Relaxed structures from a DFT study of these cases:
- (cyclopentadienyl)tris(dimethylamido)hafnium adsorbed on a full inhibitor layer of pivalic acid (bound by tBuCOOH + NH2* → C5H9O2* + NH3; 3.4 per nm²) on amorphous Si3N4 with 4.3 NH2 and 4.3 NH per nm²
- the reaction [C5H9O2]* + HfCp(NMe2)3 → NMe2* + [C5H9O2]Hf(C5H5)(NMe2)2 (HfCp(NMe2)3 = (cyclopentadienyl)tris(dimethylamido)hafnium) at a full inhibitor layer of pivalic acid (bound by tBuCOOH + NH2* → C5H9O2* + NH3; 3.4 per nm²) on amorphous Si3N4 with 4.3 NH2 and 4.3 NH per nm²
- the reaction N-H* + HfCp(NMe2)3 → N-Hf(C5H5)(NMe2)2* + HNMe2 (HfCp(NMe2)3 = (cyclopentadienyl)tris(dimethylamido)hafnium) at a full inhibitor layer of pivalic acid (bound by tBuCOOH + NH2* → C5H9O2* + NH3; 3.4 per nm²) on amorphous Si3N4 with 4.3 NH2 and 4.3 NH per nm²
- (cyclopentadienyl)tris(dimethylamido)hafnium adsorbed on a full inhibitor layer of pivalic acid (bound by tBuCOOH + NH2* → C5H9O2* + NH3; 3.4 per nm²), less one molecule per cell, on amorphous Si3N4 with 4.3 NH2 and 4.3 NH per nm²
- the reaction N-H* + HfCp(NMe2)3 → N-Hf(C5H5)(NMe2)2* + HNMe2 (HfCp(NMe2)3 = (cyclopentadienyl)tris(dimethylamido)hafnium) at a full inhibitor layer of pivalic acid (bound by tBuCOOH + NH2* → C5H9O2* + NH3; 3.4 per nm²), less one molecule per cell, on amorphous Si3N4 with 4.3 NH2 and 4.3 NH per nm²
- the reaction [C5H9O2]* + HfCp(NMe2)3 → NMe2* + [C5H9O2]Hf(C5H5)(NMe2)2 (HfCp(NMe2)3 = (cyclopentadienyl)tris(dimethylamido)hafnium) at a full inhibitor layer of pivalic acid (bound by tBuCOOH + NH2* → C5H9O2* + NH3; 3.4 per nm²), less one molecule per cell, on amorphous Si3N4 with 4.3 NH2 and 4.3 NH per nm²

They can include metastable forms and reference structures, such as a clean host or a free molecule. Learned potentials proposed many of the starting structures, and made any amorphous part.

A slab (C26H72HfN46O6Si31), relaxed in r2SCAN+rVV10 with the first 39 atoms held:
182
Lattice="10.7284 0 0 0.5929 10.8538 0 0 0 30" pbc="T T F"
H 2.188 4.547 6
H 5.754 2.33 6.18
H 10.494 4.261 6.169
H 3.997 7.335 6.398
H 6.981 8.052 6.418
H 3.483 2.948 6.589
H 6.258 10.457 6.727
H 5.228 4.859 6.786
Si 1.007 4.577 6.898
H 1.956 8.568 7.009
H 10.335 1.802 7.178
N 3.734 6.919 7.282
Si 5.192 1.868 7.478
N 3.711 2.662 7.536
N 8.811 6.255 7.483
H 2.967 10.382 7.474
N 5.474 0.144 7.553
H 8.732 0.884 7.606
H 11.187 8.916 7.608
N 0.959 6.191 7.706
Si 7.428 7.49 7.714
N 8.138 0.096 7.828
Si 4.791 5.75 7.882
Si 2.231 7.385 7.867
N 10.335 8.554 8.019
N 1.193 3.546 8.275
Si 10.277 6.88 8.401
N 3.258 10.443 8.433
Si 10.619 2.415 8.501
N 6.178 6.616 8.522
Si 6.697 0.455 8.707
N 6.376 2.136 8.839
Si 2.889 3.427 8.774
Si 9.291 9.658 8.783
Si 8.696 4.95 8.914
N 7.897 8.588 8.904
N 9.094 3.269 8.985
N 3.942 4.813 9.137
N 2.371 7.853 9.543
Si 2.262 0.795 9.614
N 0.539 1.134 9.55
Si 3.486 9.261 9.633
Si 7.499 3.027 9.844
N 9.808 5.952 9.785
N 7.275 4.74 9.893
N 3.072 2.263 9.999
N 4.979 8.632 10.022
Si 6.636 8.919 10.035
Si 6.416 6.194 10.21
N 7.097 10.532 10.341
N 9.636 10.526 10.317
Si 3.928 5.092 10.829
N 3.424 10.562 10.806
Si 10.521 0.272 10.885
Si 1.966 7.073 11.104
N 7.042 7.582 11.077
N 5.011 6.287 11.24
N 2.302 5.347 11.299
Si 10.046 5.752 11.449
N 7.807 2.462 11.463
Si 8.412 10.359 11.516
Si 3.669 2.448 11.619
N 4.652 3.786 11.584
Si 4.705 7.938 11.639
N 0.957 9.69 11.602
N 11.105 7.068 11.734
N 10.534 4.127 11.856
N 3.034 7.995 12.143
N 4.743 1.265 12.237
N 10.502 1.365 12.251
Si 9.438 2.765 12.29
Si 4.383 10.705 12.258
Si 1.461 4.242 12.36
Si 10.629 8.582 12.41
N 8.945 8.868 12.373
H 5.042 4.037 12.491
N 8.746 6.037 12.52
Si 7.931 7.506 12.494
Si 6.453 1.786 12.561
N 2.223 2.701 12.581
N 5.276 9.276 12.601
Si 2.134 9.359 12.827
N 7.386 0.399 12.908
Si 1.29 1.374 13.188
H 8.508 5.302 13.177
N 2.935 10.821 13.304
H 5.673 9.234 13.534
H 7.786 10.664 13.713
N 6.186 2.895 13.816
N 9.045 3.188 13.926
O 1.37 4.874 13.948
O 7.046 7.425 13.913
N 0.858 8.778 13.858
H 6.917 3.474 14.196
O 3.585 5.069 14.26
H 5.352 2.846 14.38
H 9.858 3.562 14.406
H 8.69 2.42 14.487
H 1.003 7.993 14.476
O 0.724 1.599 14.748
C 2.462 5.074 14.712
C 7.092 8.097 15.07
O 6.911 9.296 15.125
H 8.034 5.418 15.274
H 6.303 5.494 15.627
H 9.535 7.377 15.782
C 1.489 1.472 15.852
O 2.663 1.754 15.865
H 3.071 7.318 15.915
H 9.572 0.486 16.038
H 10.728 5.312 16.035
C 7.296 5.754 16.002
H 1.305 7.349 16.131
H 1.387 9.781 16.103
H 6.849 1.464 16.162
C 2.168 5.34 16.194
C 7.416 7.247 16.287
H 0.707 3.749 16.448
C 2.228 6.858 16.436
H 5.715 2.734 16.622
C 0.791 4.825 16.606
C 8.876 7.606 16.624
H 9.67 2.092 16.77
H 4.245 5.11 16.776
C 9.949 1.043 16.898
H 3.318 3.606 16.86
H 7.471 5.204 16.929
H 8.974 8.667 16.857
C 0.734 0.89 17.042
C 6.607 2.183 16.957
H 7.432 2.89 17.031
C 3.275 4.681 17.028
C 1.696 10.249 17.039
H 5.465 7.359 17.242
H 2.773 10.117 17.166
H 6.102 10.712 17.206
C 6.501 7.641 17.448
H 2.343 7.046 17.506
H 9.203 7.019 17.486
H 6.535 8.713 17.626
H 4.35 1.087 17.69
H 0.622 5.029 17.667
H 9.452 0.678 17.8
H 1.18 9.752 17.866
C 5.263 0.565 18.009
H 3.079 4.865 18.088
N 6.36 1.508 18.213
C 1.222 1.532 18.341
H 8.982 3.8 18.292
H 2.305 1.453 18.436
H 0.95 2.589 18.394
H 6.823 7.125 18.355
H 5.047 0.005 18.921
H 6.505 4.65 18.949
H 8.075 9.91 18.942
H 0.757 1.021 19.188
H 9.774 9.496 19.211
C 8.546 3.804 19.281
C 7.25 4.263 19.629
C 8.842 9.808 19.711
Hf 7.168 1.773 20.068
H 4.367 2.62 20.239
N 8.425 0.199 20.436
H 8.548 8.985 20.381
H 10.168 2.916 20.514
C 9.178 3.343 20.456
H 3.499 1.217 20.867
H 11.036 10.658 20.944
C 7.085 4.084 21.022
C 4.327 1.912 21.074
N 5.583 1.206 21.218
C 9.48 0.064 21.414
C 8.277 3.511 21.532
H 6.203 4.326 21.594
H 9.619 0.986 21.979
H 4.058 2.476 21.982
H 9.85 10.116 22.135
H 5.319 10.346 22.102
C 5.524 0.231 22.281
H 7.064 10.549 22.357
H 8.455 3.242 22.563
H 5.314 0.695 23.258

A slab (C26H72HfN46O6Si31), relaxed in r2SCAN+rVV10 with the first 39 atoms held:
182
Lattice="10.7284 0 0 0.5929 10.8538 0 0 0 30" pbc="T T F"
H 2.188 4.547 6
H 5.754 2.33 6.18
H 10.494 4.261 6.169
H 3.997 7.335 6.398
H 6.981 8.052 6.418
H 3.483 2.948 6.589
H 6.258 10.457 6.727
H 5.228 4.859 6.786
Si 1.007 4.577 6.898
H 1.956 8.568 7.009
H 10.335 1.802 7.178
N 3.734 6.919 7.282
Si 5.192 1.868 7.478
N 3.711 2.662 7.536
N 8.811 6.255 7.483
H 2.967 10.382 7.474
N 5.474 0.144 7.553
H 8.732 0.884 7.606
H 11.187 8.916 7.608
N 0.959 6.191 7.706
Si 7.428 7.49 7.714
N 8.138 0.096 7.828
Si 4.791 5.75 7.882
Si 2.231 7.385 7.867
N 10.335 8.554 8.019
N 1.193 3.546 8.275
Si 10.277 6.88 8.401
N 3.258 10.443 8.433
Si 10.619 2.415 8.501
N 6.178 6.616 8.522
Si 6.697 0.455 8.707
N 6.376 2.136 8.839
Si 2.889 3.427 8.774
Si 9.291 9.658 8.783
Si 8.696 4.95 8.914
N 7.897 8.588 8.904
N 9.094 3.269 8.985
N 3.942 4.813 9.137
N 2.371 7.853 9.543
Si 2.262 0.795 9.614
N 0.539 1.134 9.55
Si 3.486 9.261 9.633
Si 7.499 3.028 9.843
N 9.807 5.952 9.785
N 7.276 4.74 9.894
N 3.071 2.263 10
N 4.979 8.632 10.022
Si 6.636 8.92 10.034
Si 6.417 6.194 10.211
N 7.097 10.532 10.34
N 9.637 10.526 10.317
Si 3.928 5.091 10.829
N 3.423 10.562 10.807
Si 10.521 0.272 10.884
Si 1.967 7.072 11.103
N 7.039 7.584 11.079
N 5.011 6.286 11.239
N 2.303 5.346 11.298
Si 10.046 5.752 11.449
N 7.807 2.463 11.463
Si 8.413 10.359 11.515
Si 3.669 2.448 11.619
N 4.653 3.785 11.584
Si 4.706 7.938 11.638
N 0.957 9.691 11.604
N 11.106 7.067 11.734
N 10.535 4.127 11.855
N 3.035 7.995 12.143
N 4.742 1.264 12.238
N 10.501 1.366 12.251
Si 9.437 2.765 12.289
Si 4.382 10.705 12.259
Si 1.461 4.242 12.358
Si 10.63 8.581 12.408
N 8.946 8.868 12.371
H 5.039 4.039 12.492
N 8.745 6.037 12.521
Si 7.932 7.508 12.494
Si 6.453 1.786 12.561
N 2.224 2.701 12.582
N 5.275 9.276 12.602
Si 2.135 9.357 12.827
N 7.387 0.399 12.908
Si 1.289 1.374 13.187
H 8.504 5.3 13.174
N 2.934 10.821 13.305
H 5.678 9.236 13.531
H 7.785 10.663 13.711
N 6.187 2.891 13.819
N 9.044 3.192 13.924
O 1.372 4.875 13.947
O 7.05 7.432 13.918
N 0.858 8.773 13.858
H 6.914 3.476 14.197
O 3.588 5.07 14.251
H 5.348 2.847 14.378
H 9.856 3.567 14.403
H 8.686 2.427 14.487
H 1.007 7.979 14.464
O 0.718 1.601 14.746
C 2.466 5.079 14.706
C 7.104 8.11 15.07
O 6.943 9.312 15.119
H 8.092 5.455 15.298
H 6.348 5.488 15.599
C 1.469 1.465 15.858
O 2.646 1.728 15.885
H 3.113 7.311 15.902
H 9.537 7.446 15.897
H 9.525 0.559 16.02
H 10.737 5.356 16.03
C 7.323 5.769 16.006
H 1.35 7.375 16.129
H 1.283 9.793 16.1
H 6.849 1.49 16.189
C 2.178 5.349 16.188
C 7.397 7.264 16.298
H 0.693 3.782 16.442
C 2.266 6.866 16.429
H 5.684 2.74 16.629
C 0.793 4.856 16.601
C 8.831 7.656 16.705
H 9.661 2.156 16.767
H 4.253 5.078 16.763
C 9.91 1.099 16.887
H 3.295 3.594 16.855
H 7.481 5.22 16.935
H 8.89 8.719 16.941
C 0.689 0.901 17.042
C 6.586 2.212 16.976
H 7.396 2.937 17.049
C 3.275 4.671 17.02
C 1.605 10.25 17.038
H 5.399 7.341 17.155
H 2.677 10.084 17.165
H 6.123 10.72 17.245
C 6.419 7.635 17.415
H 2.391 7.054 17.499
H 9.129 7.076 17.583
H 6.429 8.706 17.605
H 4.346 1.085 17.699
H 0.627 5.062 17.662
H 9.395 0.738 17.782
H 1.073 9.768 17.864
C 5.264 0.582 18.035
H 3.086 4.861 18.08
N 6.344 1.544 18.236
C 1.187 1.529 18.345
H 8.957 3.832 18.303
H 6.702 7.114 18.333
H 0.964 2.597 18.387
H 2.264 1.4 18.455
H 5.048 0.032 18.954
H 6.483 4.691 18.956
H 8.023 9.943 19.017
H 0.686 1.045 19.187
C 8.523 3.845 19.292
H 9.729 9.534 19.253
C 7.228 4.309 19.639
C 8.809 9.851 19.771
Hf 7.152 1.82 20.091
H 4.358 2.686 20.256
N 8.407 0.25 20.477
H 10.144 2.96 20.527
C 9.155 3.39 20.469
H 8.53 9.037 20.458
H 3.481 1.268 20.839
C 7.065 4.139 21.033
H 11.02 10.699 20.969
C 4.303 1.962 21.076
N 5.558 1.259 21.23
C 9.472 0.123 21.445
C 8.256 3.567 21.545
H 6.184 4.387 21.605
H 9.626 1.055 21.99
H 4.015 2.507 21.99
H 5.293 10.378 22.072
H 9.842 10.191 22.184
C 5.489 0.266 22.277
H 7.031 10.59 22.359
H 8.436 3.305 22.578
H 5.258 0.713 23.257
